Relaxed structures from a DFT study of Ni(CO) adsorbed on Ni(111)

They can include metastable forms and reference structures, such as a clean host or a free molecule. Learned potentials proposed many of the starting structures, and made any amorphous part.

A slab (CNi65O, net moment 38.9 μB), relaxed in rev-vdW-DF2 with the first 32 atoms held:
67
Lattice="9.8909 0 0 -4.9455 8.5658 0 0 0 22.5" pbc="T T F"
Ni 0 0 6
Ni 2.473 0 6
Ni 4.946 0 6
Ni 7.418 0 6
Ni -1.236 2.141 6
Ni 1.236 2.141 6
Ni 3.709 2.141 6
Ni 6.182 2.141 6
Ni -2.473 4.283 6
Ni 0 4.283 6
Ni 2.473 4.283 6
Ni 4.946 4.283 6
Ni -3.709 6.424 6
Ni -1.236 6.424 6
Ni 1.236 6.424 6
Ni 3.709 6.424 6
Ni 0 1.428 8.019
Ni 2.473 1.428 8.019
Ni 4.946 1.428 8.019
Ni 7.418 1.428 8.019
Ni -1.236 3.569 8.019
Ni 1.236 3.569 8.019
Ni 3.709 3.569 8.019
Ni 6.182 3.569 8.019
Ni -2.473 5.71 8.019
Ni 0 5.71 8.019
Ni 2.473 5.71 8.019
Ni 4.946 5.71 8.019
Ni -3.709 7.852 8.019
Ni -1.236 7.852 8.019
Ni 1.236 7.852 8.019
Ni 3.709 7.852 8.019
Ni 1.239 0.712 10.031
Ni 3.719 0.708 10.037
Ni 6.19 0.709 10.043
Ni 0 2.847 10.033
Ni 2.477 2.85 10.033
Ni 4.951 2.85 10.033
Ni 7.423 2.854 10.038
Ni -1.226 4.992 10.036
Ni 1.235 4.984 10.024
Ni 3.709 4.995 10.034
Ni 6.191 4.992 10.039
Ni -2.466 7.139 10.027
Ni 0 7.141 10.01
Ni 2.483 7.144 10.026
Ni 4.954 7.138 10.027
Ni 8.645 0.706 10.057
Ni 0.005 0 12.033
Ni 2.478 0.004 12.024
Ni -1.227 2.141 12.04
Ni 1.241 2.14 12.031
Ni 3.716 2.14 12.029
Ni 6.189 2.171 12.033
Ni 2.482 4.276 12.038
Ni 4.954 4.281 12.032
Ni -3.702 6.429 12.03
Ni -1.269 6.424 12.028
Ni 1.287 6.418 11.995
Ni 3.756 6.415 12.021
Ni 4.958 0.006 12.1
Ni -2.457 4.285 12.059
Ni 0.005 4.266 12.07
Ni 7.425 0.006 12.179
C 1.228 7.796 13.362
Ni 0.043 5.845 13.855
O 1.012 7.49 14.542

A slab (CNi65O, net moment 39 μB), relaxed in rev-vdW-DF2 with the first 32 atoms held:
67
Lattice="9.8909 0 0 -4.9455 8.5658 0 0 0 22.5" pbc="T T F"
Ni 0 0 6
Ni 2.473 0 6
Ni 4.946 0 6
Ni 7.418 0 6
Ni -1.236 2.141 6
Ni 1.236 2.141 6
Ni 3.709 2.141 6
Ni 6.182 2.141 6
Ni -2.473 4.283 6
Ni 0 4.283 6
Ni 2.473 4.283 6
Ni 4.946 4.283 6
Ni -3.709 6.424 6
Ni -1.236 6.424 6
Ni 1.236 6.424 6
Ni 3.709 6.424 6
Ni 0 1.428 8.019
Ni 2.473 1.428 8.019
Ni 4.946 1.428 8.019
Ni 7.418 1.428 8.019
Ni -1.236 3.569 8.019
Ni 1.236 3.569 8.019
Ni 3.709 3.569 8.019
Ni 6.182 3.569 8.019
Ni -2.473 5.71 8.019
Ni 0 5.71 8.019
Ni 2.473 5.71 8.019
Ni 4.946 5.71 8.019
Ni -3.709 7.852 8.019
Ni -1.236 7.852 8.019
Ni 1.236 7.852 8.019
Ni 3.709 7.852 8.019
Ni 1.241 0.714 10.041
Ni 3.706 0.714 10.038
Ni 6.186 0.712 10.034
Ni 8.662 0.707 10.037
Ni 0.007 2.853 10.034
Ni 4.947 2.856 10.035
Ni 7.422 2.852 10.033
Ni -1.23 4.994 10.033
Ni 3.711 4.986 10.012
Ni 6.179 4.992 10.037
Ni -2.47 7.136 10.031
Ni 0.002 7.135 10.027
Ni 2.468 7.137 10.017
Ni 4.955 7.14 10.018
Ni 2.478 2.861 10.051
Ni 1.253 4.988 10.051
Ni 4.949 -0.001 12.031
Ni 7.42 0.005 12.035
Ni -1.23 2.14 12.034
Ni 1.242 2.143 12.041
Ni 3.717 2.113 12.033
Ni 6.19 2.14 12.031
Ni -2.461 4.271 12.028
Ni 0.008 4.277 12.036
Ni -3.659 6.422 12.028
Ni -1.228 6.42 12.031
Ni 1.206 6.437 12.02
Ni 3.68 6.434 11.988
Ni 0.014 0.023 12.071
Ni 4.953 4.277 12.098
Ni -2.471 8.563 12.054
Ni 2.481 4.277 12.167
C 3.727 5.051 13.355
Ni 4.915 7.001 13.85
O 3.936 5.351 14.537

A slab (CNi65O, net moment 39 μB), relaxed in rev-vdW-DF2 with the first 32 atoms held:
67
Lattice="9.8909 0 0 -4.9455 8.5658 0 0 0 22.5" pbc="T T F"
Ni 0 0 6
Ni 2.473 0 6
Ni 4.946 0 6
Ni 7.418 0 6
Ni -1.236 2.141 6
Ni 1.236 2.141 6
Ni 3.709 2.141 6
Ni 6.182 2.141 6
Ni -2.473 4.283 6
Ni 0 4.283 6
Ni 2.473 4.283 6
Ni 4.946 4.283 6
Ni -3.709 6.424 6
Ni -1.236 6.424 6
Ni 1.236 6.424 6
Ni 3.709 6.424 6
Ni 0 1.428 8.019
Ni 2.473 1.428 8.019
Ni 4.946 1.428 8.019
Ni 7.418 1.428 8.019
Ni -1.236 3.569 8.019
Ni 1.236 3.569 8.019
Ni 3.709 3.569 8.019
Ni 6.182 3.569 8.019
Ni -2.473 5.71 8.019
Ni 0 5.71 8.019
Ni 2.473 5.71 8.019
Ni 4.946 5.71 8.019
Ni -3.709 7.852 8.019
Ni -1.236 7.852 8.019
Ni 1.236 7.852 8.019
Ni 3.709 7.852 8.019
Ni 1.237 0.712 10.04
Ni 3.72 0.712 10.041
Ni 6.19 0.718 10.031
Ni 8.658 0.718 10.032
Ni -0.007 2.851 10.048
Ni 2.477 2.851 10.03
Ni 4.96 2.852 10.045
Ni 7.423 2.857 10.025
Ni -1.235 4.995 10.037
Ni 1.236 4.992 10.028
Ni 3.717 4.992 10.026
Ni 6.19 4.996 10.037
Ni -2.468 7.137 10.032
Ni 0.006 7.144 10.038
Ni 2.477 7.12 10.002
Ni 4.949 7.143 10.036
Ni 2.48 0.003 12.036
Ni 1.25 2.143 12.033
Ni 3.705 2.145 12.033
Ni 0.03 4.304 12.025
Ni 2.478 4.282 12.027
Ni 4.925 4.307 12.022
Ni -3.704 6.44 12.028
Ni -1.228 6.441 12.028
Ni 1.244 6.419 12.026
Ni 3.714 6.418 12.025
Ni 2.481 8.487 11.973
Ni -0.003 0.011 12.056
Ni 4.967 0.012 12.06
Ni -1.207 2.158 12.105
Ni 6.159 2.162 12.093
Ni -2.466 4.307 12.095
C 7.441 3.02 13.456
Ni 7.39 1.135 13.867
O 7.431 3.079 14.686

A slab (CNi65O, net moment 39.3 μB), relaxed in rev-vdW-DF2 with the first 32 atoms held:
67
Lattice="9.8909 0 0 -4.9455 8.5658 0 0 0 22.5" pbc="T T F"
Ni 0 0 6
Ni 2.473 0 6
Ni 4.946 0 6
Ni 7.418 0 6
Ni -1.236 2.141 6
Ni 1.236 2.141 6
Ni 3.709 2.141 6
Ni 6.182 2.141 6
Ni -2.473 4.283 6
Ni 0 4.283 6
Ni 2.473 4.283 6
Ni 4.946 4.283 6
Ni -3.709 6.424 6
Ni -1.236 6.424 6
Ni 1.236 6.424 6
Ni 3.709 6.424 6
Ni 0 1.428 8.019
Ni 2.473 1.428 8.019
Ni 4.946 1.428 8.019
Ni 7.418 1.428 8.019
Ni -1.236 3.569 8.019
Ni 1.236 3.569 8.019
Ni 3.709 3.569 8.019
Ni 6.182 3.569 8.019
Ni -2.473 5.71 8.019
Ni 0 5.71 8.019
Ni 2.473 5.71 8.019
Ni 4.946 5.71 8.019
Ni -3.709 7.852 8.019
Ni -1.236 7.852 8.019
Ni 1.236 7.852 8.019
Ni 3.709 7.852 8.019
Ni 1.241 0.715 10.031
Ni 3.718 0.704 10.041
Ni 6.182 0.703 10.041
Ni 8.659 0.715 10.032
Ni 2.478 2.849 10.034
Ni 4.95 2.849 10.032
Ni 7.422 2.85 10.034
Ni -1.223 4.984 10.043
Ni 1.231 4.983 10.044
Ni 3.709 4.991 10.03
Ni 6.191 4.992 10.031
Ni -2.472 7.134 10.019
Ni 0.005 7.133 10.021
Ni 2.481 7.133 10.02
Ni 4.95 7.136 10.025
Ni 0.005 2.869 10.06
Ni 1.251 2.123 12.03
Ni 3.723 2.122 12.034
Ni 6.179 2.122 12.032
Ni 8.65 2.124 12.031
Ni 2.502 4.264 12.03
Ni 4.951 4.269 12.028
Ni 7.4 4.266 12.03
Ni -1.292 6.438 11.992
Ni 1.301 6.436 11.992
Ni 3.728 6.419 12.023
Ni 6.171 6.421 12.023
Ni -4.941 8.561 12.028
Ni -2.477 8.562 12.03
Ni 2.486 8.562 12.031
Ni 0.006 8.532 12.075
Ni 0.005 4.261 12.206
Ni 0.006 6.097 13.849
C -0.007 4.253 14.037
O -0.015 3.633 15.04
